Relaxed structures: C2/m As2Te3(001) on Pm-3m SrTiO3(100)

3 cells of As2Te3(001) on 6 of SrTiO3(100), with [1-10] along [010]; the film is strained by +4.6% and −1.2% in the plane and −1.4% along its normal. The learned potential PET-MAD placed the film on the substrate, for up to three pairs of terminations. DFT then relaxed up to 6 Å on each side of the interface, with the rest of the substrate held and the rest of the film rigid, and the same atoms of each slab alone.

The interface (36 As, 90 O, 30 Sr, 54 Te and 30 Ti atoms), relaxed in r2SCAN+rVV10:
240
Lattice="-7.804 0 0 -3.902 -11.7059 0 0 0 61.44" pbc="T T F"
O -9.717 -11.671 6.553
O -5.815 -11.671 6.553
Ti -9.816 -9.802 6.646
Ti -5.914 -9.802 6.646
O -7.758 -9.726 6.559
O -3.856 -9.726 6.559
O -9.717 -7.769 6.553
O -5.815 -7.769 6.553
Ti -5.914 -5.899 6.646
Ti -2.012 -5.899 6.646
O -7.758 -5.824 6.559
O -3.856 -5.824 6.559
O -5.815 -3.867 6.553
O -1.913 -3.867 6.553
Ti -5.914 -1.998 6.646
Ti -2.012 -1.998 6.646
O -7.758 -1.922 6.559
O -3.856 -1.922 6.559
Sr -7.839 -7.82 8.387
Sr -3.937 -7.82 8.387
Sr -7.839 -3.918 8.387
Sr -3.937 -3.918 8.387
Sr -3.937 -0.016 8.387
Sr -0.035 -0.016 8.387
O -9.736 -9.749 8.487
O -5.834 -9.749 8.487
O -9.736 -5.847 8.487
O -5.834 -5.847 8.487
O -5.834 -1.945 8.487
O -1.932 -1.945 8.487
O -7.782 -9.754 10.437
O -3.88 -9.754 10.437
O -9.727 -7.803 10.438
O -5.825 -7.803 10.438
O -7.782 -5.852 10.437
O -3.88 -5.852 10.437
O -5.825 -3.901 10.438
O -1.923 -3.901 10.438
O -7.782 -1.95 10.437
O -3.88 -1.95 10.437
O -5.825 0.001 10.438
O -1.923 0.001 10.438
Ti -9.798 -9.758 10.455
Ti -5.896 -9.758 10.455
Ti -5.896 -5.856 10.455
Ti -1.994 -5.856 10.455
Ti -5.896 -1.954 10.455
Ti -1.994 -1.954 10.455
O -9.755 -9.755 12.377
O -5.853 -9.755 12.377
Sr -7.804 -7.804 12.377
Sr -3.902 -7.804 12.377
O -5.853 -5.853 12.377
O -1.951 -5.853 12.377
Sr -7.804 -3.902 12.377
Sr -3.902 -3.902 12.377
O -5.853 -1.951 12.377
O -1.951 -1.951 12.377
Sr -3.902 0 12.377
Sr 0 0 12.377
Ti -9.755 -9.755 14.328
O -7.804 -9.755 14.328
Ti -5.853 -9.755 14.328
O -3.902 -9.755 14.328
O -9.755 -7.804 14.328
O -5.853 -7.804 14.328
O -7.804 -5.853 14.328
Ti -5.853 -5.853 14.328
O -3.902 -5.853 14.328
Ti -1.951 -5.853 14.328
O -5.853 -3.902 14.328
O -1.951 -3.902 14.328
O -7.804 -1.951 14.328
Ti -5.853 -1.951 14.328
O -3.902 -1.951 14.328
Ti -1.951 -1.951 14.328
O -5.853 0 14.328
O -1.951 0 14.328
O -9.755 -9.755 16.279
O -5.853 -9.755 16.279
Sr -7.804 -7.804 16.279
Sr -3.902 -7.804 16.279
O -5.853 -5.853 16.279
O -1.951 -5.853 16.279
Sr -7.804 -3.902 16.279
Sr -3.902 -3.902 16.279
O -5.853 -1.951 16.279
O -1.951 -1.951 16.279
Sr -3.902 0 16.279
Sr 0 0 16.279
Ti -9.755 -9.755 18.23
O -7.804 -9.755 18.23
Ti -5.853 -9.755 18.23
O -3.902 -9.755 18.23
O -9.755 -7.804 18.23
O -5.853 -7.804 18.23
O -7.804 -5.853 18.23
Ti -5.853 -5.853 18.23
O -3.902 -5.853 18.23
Ti -1.951 -5.853 18.23
O -5.853 -3.902 18.23
O -1.951 -3.902 18.23
O -7.804 -1.951 18.23
Ti -5.853 -1.951 18.23
O -3.902 -1.951 18.23
Ti -1.951 -1.951 18.23
O -5.853 0 18.23
O -1.951 0 18.23
Sr -7.801 -7.805 20.137
Sr -3.904 -7.809 20.14
Sr -7.805 -3.907 20.13
Sr -3.906 -3.907 20.141
Sr -3.902 -0.005 20.139
Sr -0.004 -0.009 20.136
O -9.753 -9.751 20.176
O -5.845 -9.757 20.16
O -9.756 -5.866 20.165
O -5.854 -5.854 20.159
O -5.85 -1.942 20.165
O -1.959 -1.947 20.157
O -9.713 -11.704 22.144
O -3.892 -9.806 22.139
O -7.802 -9.719 22.127
O -5.802 -7.812 22.116
O -7.807 -5.905 22.125
O -3.902 -5.821 22.123
O -5.886 -3.905 22.121
O -1.92 -3.906 22.095
O -3.909 -1.995 22.133
O -7.806 -1.92 22.11
O -1.993 -0.006 22.113
Ti -9.757 -9.771 22.181
Ti -5.851 -9.771 22.174
O -9.802 -7.808 22.152
Ti -5.845 -5.865 22.178
Ti -1.961 -5.871 22.174
Ti -5.858 -1.961 22.182
Ti -1.969 -1.97 22.169
Sr -7.823 -3.926 23.818
Sr -7.765 -7.833 23.867
Sr -3.912 -7.827 23.92
Sr -3.911 -3.914 23.933
Sr -3.893 -0.014 23.913
Sr -0.042 -0.043 23.87
O -5.839 -9.762 24.062
O -9.728 -9.733 24.11
O -5.845 -5.867 24.062
O -1.974 -5.8 24.077
O -1.952 -1.954 24.058
O -5.869 -1.948 24.079
As -10.306 -11.12 26.774
As -9.103 -7.189 26.826
As -7.708 -3.296 26.914
Te -6.708 -7.96 27.563
Te -5.334 -4.076 27.624
Te -4.048 -0.164 27.557
Te -10.702 -8.883 28.241
Te -9.362 -4.93 28.304
Te -8.043 -1.038 28.31
As -8.052 -9.667 29.529
As -6.732 -5.799 29.529
As -5.442 -1.888 29.553
Te -5.688 -10.4 30.65
Te -4.366 -6.516 30.663
Te -3.064 -2.6 30.678
Te -9.657 -11.291 31.239
Te -8.355 -7.398 31.233
Te -7.048 -3.487 31.233
As -5.969 -8.15 32.365
As -4.668 -4.248 32.365
As -3.368 -0.346 32.365
Te -3.419 -8.853 33.826
Te -2.118 -4.951 33.826
Te -0.818 -1.049 33.826
Te -7.447 -9.793 34.263
Te -6.147 -5.891 34.263
Te -4.846 -1.989 34.263
As -5.109 -10.496 35.287
As -3.808 -6.594 35.287
As -2.508 -2.692 35.287
As -9.502 -11.403 36.516
As -8.201 -7.502 36.516
As -6.901 -3.599 36.516
Te -5.861 -8.193 37.549
Te -4.56 -4.291 37.549
Te -3.26 -0.39 37.549
Te -9.877 -9.141 37.987
Te -8.576 -5.239 37.987
Te -7.276 -1.337 37.987
As -7.334 -9.848 39.441
As -6.033 -5.946 39.441
As -4.732 -2.044 39.441
Te -4.886 -10.571 40.507
Te -3.586 -6.669 40.507
Te -2.285 -2.767 40.507
Te -8.921 -11.529 41.15
Te -7.62 -7.627 41.15
Te -6.32 -3.725 41.15
As -5.178 -8.366 42.213
As -3.878 -4.464 42.213
As -2.577 -0.562 42.213
Te -10.432 -9.069 43.674
Te -9.132 -5.167 43.674
Te -7.831 -1.265 43.674
Te -6.657 -10.008 44.111
Te -5.356 -6.106 44.111
Te -4.056 -2.204 44.111
As -4.319 -10.712 45.135
As -3.018 -6.81 45.135
As -1.717 -2.908 45.135
As -8.712 -11.619 46.364
As -7.411 -7.717 46.364
As -6.11 -3.815 46.364
Te -5.07 -8.409 47.397
Te -3.769 -4.507 47.397
Te -2.469 -0.605 47.397
Te -9.087 -9.356 47.835
Te -7.786 -5.454 47.835
Te -6.485 -1.552 47.835
As -6.543 -10.064 49.289
As -5.242 -6.162 49.289
As -3.942 -2.26 49.289
Te -4.113 -10.795 50.362
Te -2.813 -6.893 50.362
Te -1.512 -2.991 50.362
Te -6.817 -7.818 51.014
Te -5.516 -3.916 51.014
Te -4.216 -0.014 51.014
As -4.41 -8.557 52.091
As -3.109 -4.655 52.091
As -1.808 -0.753 52.091
Te -9.613 -9.339 53.473
Te -8.312 -5.437 53.473
Te -7.012 -1.535 53.473
Te -5.804 -10.213 54.021
Te -4.503 -6.311 54.021
Te -3.203 -2.409 54.021
As -11.275 -10.966 54.877
As -9.975 -7.064 54.877
As -8.674 -3.163 54.877

The strained slab of C2/m As2Te3(001) alone (36 As and 54 Te atoms), relaxed in r2SCAN+rVV10:
90
Lattice="-7.804 0 0 -3.902 -11.7059 0 0 0 43.2" pbc="T T F"
As -10.253 -11.175 7.562
As -8.952 -7.273 7.562
As -7.651 -3.371 7.562
Te -6.611 -8.015 8.385
Te -5.31 -4.114 8.385
Te -4.01 -0.212 8.385
Te -10.583 -8.896 9.02
Te -9.283 -4.994 9.02
Te -7.982 -1.092 9.02
As -7.986 -9.697 10.317
As -6.685 -5.794 10.317
As -5.385 -1.893 10.317
Te -5.617 -10.437 11.44
Te -4.316 -6.535 11.44
Te -3.016 -2.632 11.44
Te -9.605 -11.327 12.022
Te -8.304 -7.425 12.022
Te -7.004 -3.522 12.022
As -5.909 -8.181 13.139
As -4.608 -4.279 13.139
As -3.308 -0.378 13.139
Te -3.359 -8.884 14.6
Te -2.058 -4.982 14.6
Te -0.757 -1.081 14.6
Te -7.387 -9.824 15.037
Te -6.087 -5.922 15.037
Te -4.786 -2.02 15.037
As -5.049 -10.528 16.061
As -3.748 -6.626 16.061
As -2.448 -2.724 16.061
As -9.442 -11.435 17.29
As -8.141 -7.533 17.29
As -6.841 -3.631 17.29
Te -5.801 -8.225 18.322
Te -4.5 -4.323 18.322
Te -3.199 -0.421 18.322
Te -9.817 -9.172 18.761
Te -8.516 -5.27 18.761
Te -7.216 -1.368 18.761
As -7.274 -9.88 20.215
As -5.973 -5.978 20.215
As -4.672 -2.076 20.215
Te -4.826 -10.603 21.281
Te -3.525 -6.701 21.281
Te -2.225 -2.799 21.281
Te -8.861 -11.56 21.924
Te -7.56 -7.659 21.924
Te -6.26 -3.756 21.924
As -5.118 -8.397 22.987
As -3.818 -4.495 22.987
As -2.517 -0.593 22.987
Te -10.372 -9.1 24.448
Te -9.072 -5.198 24.448
Te -7.771 -1.296 24.448
Te -6.597 -10.04 24.885
Te -5.296 -6.138 24.885
Te -3.995 -2.236 24.885
As -4.258 -10.743 25.909
As -2.958 -6.841 25.909
As -1.657 -2.939 25.909
As -8.651 -11.65 27.138
As -7.351 -7.748 27.138
As -6.05 -3.846 27.138
Te -5.01 -8.44 28.17
Te -3.709 -4.538 28.17
Te -2.409 -0.636 28.17
Te -9.027 -9.387 28.608
Te -7.726 -5.485 28.608
Te -6.425 -1.583 28.608
As -6.483 -10.095 30.063
As -5.182 -6.193 30.063
As -3.882 -2.291 30.063
Te -4.053 -10.826 31.136
Te -2.752 -6.924 31.136
Te -1.452 -3.022 31.136
Te -6.757 -7.849 31.787
Te -5.456 -3.947 31.787
Te -4.155 -0.045 31.787
As -4.35 -8.588 32.864
As -3.049 -4.686 32.864
As -1.748 -0.784 32.864
Te -9.553 -9.37 34.246
Te -8.252 -5.468 34.246
Te -6.952 -1.566 34.246
Te -5.744 -10.244 34.795
Te -4.443 -6.342 34.795
Te -3.143 -2.44 34.795
As -11.215 -10.998 35.651
As -9.915 -7.096 35.651
As -8.614 -3.194 35.651

The interface (36 As, 90 O, 30 Sr, 54 Te and 30 Ti atoms), relaxed in r2SCAN+rVV10:
240
Lattice="-7.804 0 0 -3.902 -11.7059 0 0 0 61.44" pbc="T T F"
O -9.758 -9.758 6.706
O -5.856 -9.758 6.706
O -5.856 -5.856 6.706
O -1.954 -5.856 6.706
O -5.856 -1.954 6.706
O -1.954 -1.954 6.706
Sr -11.702 -11.704 6.914
Sr -7.8 -11.704 6.914
Sr -7.8 -7.802 6.914
Sr -3.898 -7.802 6.914
Sr -7.8 -3.9 6.914
Sr -3.898 -3.9 6.914
Ti -9.754 -9.754 8.606
Ti -5.852 -9.754 8.606
Ti -5.852 -5.852 8.606
Ti -1.95 -5.852 8.606
Ti -5.852 -1.95 8.606
Ti -1.95 -1.95 8.606
O -7.805 -9.757 8.652
O -3.903 -9.757 8.652
O -9.756 -7.806 8.651
O -5.854 -7.806 8.651
O -7.805 -5.855 8.652
O -3.903 -5.855 8.652
O -5.854 -3.904 8.651
O -1.952 -3.904 8.651
O -7.805 -1.953 8.652
O -3.903 -1.953 8.652
O -5.854 -0.002 8.651
O -1.952 -0.002 8.651
O -9.756 -9.757 10.617
O -5.854 -9.757 10.617
O -5.854 -5.855 10.617
O -1.952 -5.855 10.617
O -5.854 -1.953 10.617
O -1.952 -1.953 10.617
Sr -7.802 -7.803 10.66
Sr -3.9 -7.803 10.66
Sr -7.802 -3.901 10.66
Sr -3.9 -3.901 10.66
Sr -7.802 0.001 10.66
Sr -3.9 0.001 10.66
Ti -9.755 -9.755 12.553
O -7.804 -9.755 12.553
Ti -5.853 -9.755 12.553
O -3.902 -9.755 12.553
O -9.755 -7.804 12.553
O -5.853 -7.804 12.553
O -7.804 -5.853 12.553
Ti -5.853 -5.853 12.553
O -3.902 -5.853 12.553
Ti -1.951 -5.853 12.553
O -5.853 -3.902 12.553
O -1.951 -3.902 12.553
O -7.804 -1.951 12.553
Ti -5.853 -1.951 12.553
O -3.902 -1.951 12.553
Ti -1.951 -1.951 12.553
O -5.853 0 12.553
O -1.951 0 12.553
O -9.755 -9.755 14.504
O -5.853 -9.755 14.504
Sr -7.804 -7.804 14.504
Sr -3.902 -7.804 14.504
O -5.853 -5.853 14.504
O -1.951 -5.853 14.504
Sr -7.804 -3.902 14.504
Sr -3.902 -3.902 14.504
O -5.853 -1.951 14.504
O -1.951 -1.951 14.504
Sr -3.902 0 14.504
Sr 0 0 14.504
Ti -9.755 -9.755 16.454
O -7.804 -9.755 16.454
Ti -5.853 -9.755 16.454
O -3.902 -9.755 16.454
O -9.755 -7.804 16.454
O -5.853 -7.804 16.454
O -7.804 -5.853 16.454
Ti -5.853 -5.853 16.454
O -3.902 -5.853 16.454
Ti -1.951 -5.853 16.454
O -5.853 -3.902 16.454
O -1.951 -3.902 16.454
O -7.804 -1.951 16.454
Ti -5.853 -1.951 16.454
O -3.902 -1.951 16.454
Ti -1.951 -1.951 16.454
O -5.853 0 16.454
O -1.951 0 16.454
O -9.755 -9.755 18.406
O -5.853 -9.755 18.406
Sr -7.804 -7.804 18.406
Sr -3.902 -7.804 18.406
O -5.853 -5.853 18.406
O -1.951 -5.853 18.406
Sr -7.804 -3.902 18.406
Sr -3.902 -3.902 18.406
O -5.853 -1.951 18.406
O -1.951 -1.951 18.406
Sr -3.902 0 18.406
Sr 0 0 18.406
O -9.841 -11.699 20.342
Ti -9.782 -9.79 20.343
Ti -5.864 -9.797 20.348
O -3.898 -9.657 20.297
Ti -9.754 -5.876 20.329
Ti -5.884 -5.875 20.346
O -7.797 -5.75 20.277
O -2.049 -3.889 20.323
Ti -5.845 -1.97 20.343
Ti -1.946 -1.981 20.325
O -3.906 -1.855 20.342
O -1.862 0.001 20.347
O -7.794 -9.823 20.371
O -9.667 -7.775 20.352
O -5.926 -7.788 20.368
O -5.756 -3.897 20.352
O -7.811 -2.038 20.351
O -3.894 -5.924 20.455
O -5.771 -9.769 22.302
O -9.808 -9.716 22.263
Sr -7.809 -7.876 22.338
Sr -3.93 -7.899 22.334
O -9.555 -5.758 22.315
O -6.033 -5.818 22.341
Sr -3.907 -3.883 22.344
O -1.98 -1.975 22.305
O -5.874 -1.944 22.291
Sr -7.771 -3.884 22.375
Sr -7.815 -0.039 22.397
Sr -3.92 -0.027 22.392
O -3.896 -5.842 24.022
O -9.75 -11.637 24.136
O -7.761 -9.732 24.08
O -9.723 -7.717 24.083
Ti -2.034 -5.912 24.118
O -5.859 -11.693 24.236
Ti -5.927 -9.862 24.201
Ti -9.848 -9.821 24.158
O -5.858 -7.759 24.183
Ti -5.764 -5.97 24.185
O -5.882 -3.856 24.243
Ti -5.79 -2.023 24.182
Ti -1.904 -2.022 24.155
O -7.859 -1.94 24.169
O -3.942 -1.928 24.174
O -3.877 -9.703 24.263
O -1.975 -3.886 24.289
O -7.789 -5.779 24.609
As -7.82 -4.902 26.265
As -9.006 -9.023 26.678
As -6.325 -1.146 26.85
Te -5.492 -5.67 27.254
Te -6.582 -9.632 27.412
Te -9.557 -6.603 27.594
Te -3.913 -1.827 27.672
Te -10.626 -10.506 28.143
Te -7.997 -2.471 28.297
As -6.807 -7.318 29.359
As -8.003 -11.315 29.472
As -5.494 -3.394 29.463
Te -4.474 -8.04 30.473
Te -3.075 -4.209 30.607
Te -1.756 -0.246 30.641
Te -8.383 -8.947 31.115
Te -7.096 -5.1 31.108
Te -5.762 -1.181 31.139
As -6.008 -9.718 32.268
As -4.708 -5.816 32.268
As -3.407 -1.914 32.268
Te -11.262 -10.421 33.729
Te -9.961 -6.519 33.729
Te -8.661 -2.617 33.729
Te -7.487 -11.361 34.166
Te -6.186 -7.459 34.166
Te -4.885 -3.557 34.166
As -3.848 -8.162 35.19
As -2.547 -4.26 35.19
As -1.246 -0.358 35.19
As -8.241 -9.069 36.419
As -6.94 -5.167 36.419
As -5.639 -1.265 36.419
Te -5.9 -9.761 37.452
Te -4.599 -5.859 37.452
Te -3.299 -1.957 37.452
Te -9.916 -10.708 37.89
Te -8.616 -6.806 37.89
Te -7.315 -2.905 37.89
As -7.373 -11.416 39.344
As -6.072 -7.514 39.344
As -4.772 -3.612 39.344
Te -3.625 -8.237 40.41
Te -2.324 -4.335 40.41
Te -1.024 -0.433 40.41
Te -7.66 -9.195 41.053
Te -6.359 -5.293 41.053
Te -5.058 -1.391 41.053
As -5.218 -9.934 42.116
As -3.917 -6.032 42.116
As -2.616 -2.13 42.116
Te -10.472 -10.637 43.577
Te -9.171 -6.735 43.577
Te -7.87 -2.833 43.577
Te -6.696 -11.576 44.014
Te -5.396 -7.674 44.014
Te -4.095 -3.772 44.014
As -3.057 -8.378 45.038
As -1.756 -4.476 45.038
As -0.456 -0.574 45.038
As -7.45 -9.285 46.267
As -6.149 -5.383 46.267
As -4.849 -1.481 46.267
Te -5.109 -9.977 47.3
Te -3.809 -6.075 47.3
Te -2.508 -2.173 47.3
Te -9.126 -10.924 47.738
Te -7.825 -7.022 47.738
Te -6.525 -3.12 47.738
As -6.582 -11.632 49.192
As -5.282 -7.73 49.192
As -3.981 -3.828 49.192
Te -2.852 -8.461 50.265
Te -1.551 -4.559 50.265
Te -0.251 -0.657 50.265
Te -6.856 -9.385 50.917
Te -5.556 -5.484 50.917
Te -4.255 -1.581 50.917
As -4.449 -10.125 51.994
As -3.148 -6.223 51.994
As -1.848 -2.321 51.994
Te -9.652 -10.907 53.376
Te -8.352 -7.005 53.376
Te -7.051 -3.103 53.376
Te -4.543 -7.879 53.924
Te -3.242 -3.977 53.924
Te -1.941 -0.075 53.924
As -10.014 -8.632 54.78
As -8.713 -4.73 54.78
As -7.413 -0.828 54.78
